Relaxed crystal structures

ThCl4 (I41/a), relaxed in r2SCAN:
{"group": "I4_1/a", "origin": 2, "cell": {"a": 6.492, "c": 12.974}, "sites": [["Th", "4a", 0, 0.25, 0.125], ["Cl", "16f", 0.1646, 0.0327, 0.2983]]}

Cs2ThCl6 (P-3m1), relaxed in r2SCAN:
{"group": "P-3m1", "cell": {"a": 7.647, "c": 6.094}, "sites": [["Th", "1a", 0, 0, 0], ["Cs", "2d", "1/3", "2/3", 0.7326], ["Cl", "6i", 0.1699, 0.8301, 0.2416]]}

Cs2ThCl6 (Fm-3m), relaxed in r2SCAN:
{"group": "Fm-3m", "cell": {"a": 10.831}, "sites": [["Th", "4a", 0, 0, 0], ["Cs", "8c", 0.25, 0.25, 0.25], ["Cl", "24e", 0.2478, 0, 0]]}

Cs2ThI3Cl3 (P3m1), relaxed in r2SCAN:
{"group": "P3m1", "cell": {"a": 8.28, "c": 6.567}, "sites": [["Th", "1a", 0, 0, 0], ["Cs", "1b", "1/3", "2/3", 0.736], ["Cs", "1c", "2/3", "1/3", 0.2095], ["Cl", "3d", 0.1628, 0.8372, 0.1969], ["I", "3d", 0.8297, 0.1703, 0.7108]]}

Cs2ThI3Cl3 (P1), relaxed in r2SCAN:
{"group": "P1", "cell": {"a": 8.434, "b": 8.09, "c": 6.743, "alpha": 83.39, "beta": 90.97, "gamma": 120.53}, "sites": [["Th", "1a", 0, 0, 0], ["Cs", "1a", 0.3036, 0.6889, 0.7434], ["Cs", "1a", 0.6552, 0.2989, 0.1959], ["Cl", "1a", 0.1077, 0.3151, 0.1775], ["Cl", "1a", 0.8881, 0.6937, 0.8049], ["Cl", "1a", 0.1792, 0.87, 0.2394], ["I", "1a", 0.8122, 0.1656, 0.706], ["I", "1a", 0.6271, 0.7691, 0.2478], ["I", "1a", 0.3524, 0.2284, 0.7188]]}

Cs2ThI3Cl3 (P3), relaxed in r2SCAN:
{"group": "P3", "cell": {"a": 8.331, "c": 6.574}, "sites": [["Cs", "1a", 0, 0, 0], ["Cs", "1b", "1/3", "2/3", 0.4456], ["Th", "1c", "2/3", "1/3", 0.2143], ["I", "3d", 0.3266, 0.1956, 0.4993], ["Cl", "3d", 0.4697, 0.0137, 0.015]]}

CsThI2Cl3 (Imma), relaxed in r2SCAN:
{"group": "Imma", "cell": {"a": 10.622, "b": 12.346, "c": 10.027}, "sites": [["Cs", "4e", 0, 0.25, 0.7057], ["Th", "4c", 0.25, 0.25, 0.25], ["I", "8g", 0.25, 0.0034, 0.25], ["Cl", "4e", 0, 0.25, 0.3359], ["Cl", "8i", 0.1946, 0.25, 0.9938]]}

Cs2ThI3Cl3 (P31m), relaxed in r2SCAN:
{"group": "P31m", "cell": {"a": 8.733, "c": 6.081}, "sites": [["Th", "1a", 0, 0, 0], ["Cs", "2b", "1/3", "2/3", 0.2598], ["Cl", "3c", 0.2396, 0, 0.2687], ["I", "3c", 0.6743, 0, 0.7778]]}

Cs2ThI3Cl3 (Pmn21), relaxed in r2SCAN:
{"group": "Pmn2_1", "cell": {"a": 12.075, "b": 8.169, "c": 8.149}, "sites": [["Cs", "4b", 0.2376, 0.2311, 0], ["Th", "2a", 0, 0.285, 0.4836], ["I", "2a", 0, 0.9622, 0.2805], ["I", "4b", 0.2425, 0.7226, 0.9882], ["Cl", "2a", 0, 0.1135, 0.7642], ["Cl", "2a", 0, 0.4343, 0.1939], ["Cl", "2a", 0, 0.5713, 0.636]]}

Cs2ThI3Cl3 (R3), relaxed in r2SCAN:
{"group": "R3", "cell": {"a": 8.574, "c": 19.256}, "sites": [["Th", "3a", 0, 0, 0], ["Cs", "3a", 0, 0, 0.2437], ["Cs", "3a", 0, 0, 0.7388], ["Cl", "9b", 0.2085, 0.9244, 0.0788], ["I", "9b", 0.7837, 0.1181, 0.9054]]}

Cs2ThI3Cl3 (P21), relaxed in r2SCAN:
{"group": "P2_1", "cell": {"a": 8.509, "b": 8.12, "c": 11.749, "beta": 88.07}, "sites": [["Th", "2a", 0.2405, 0, 0.2694], ["Cs", "2a", 0.2737, 0.4686, 0.5006], ["Cs", "2a", 0.2697, 0.5019, 1.0104], ["Cl", "2a", 0.3059, -0.0033, 0.4888], ["I", "2a", 0.197, 0.9964, 1.0065], ["I", "2a", 0.5169, 0.7506, 0.2368], ["Cl", "2a", 0.4382, 0.2528, 0.2363], ["I", "2a", 0.0123, 0.7047, 0.2896], ["Cl", "2a", 1.0027, 0.2039, 0.3123]]}

Cs2ThI3Cl3 (R3m), relaxed in r2SCAN:
{"group": "R3m", "cell": {"a": 8.388, "c": 19.639}, "sites": [["Cs", "3a", 0, 0, 0], ["Cs", "3a", 0, 0, 0.493], ["Th", "3a", 0, 0, 0.7421], ["I", "9b", 0.1704, 0.8296, 0.8367], ["Cl", "9b", 0.1809, 0.8191, 0.3337]]}
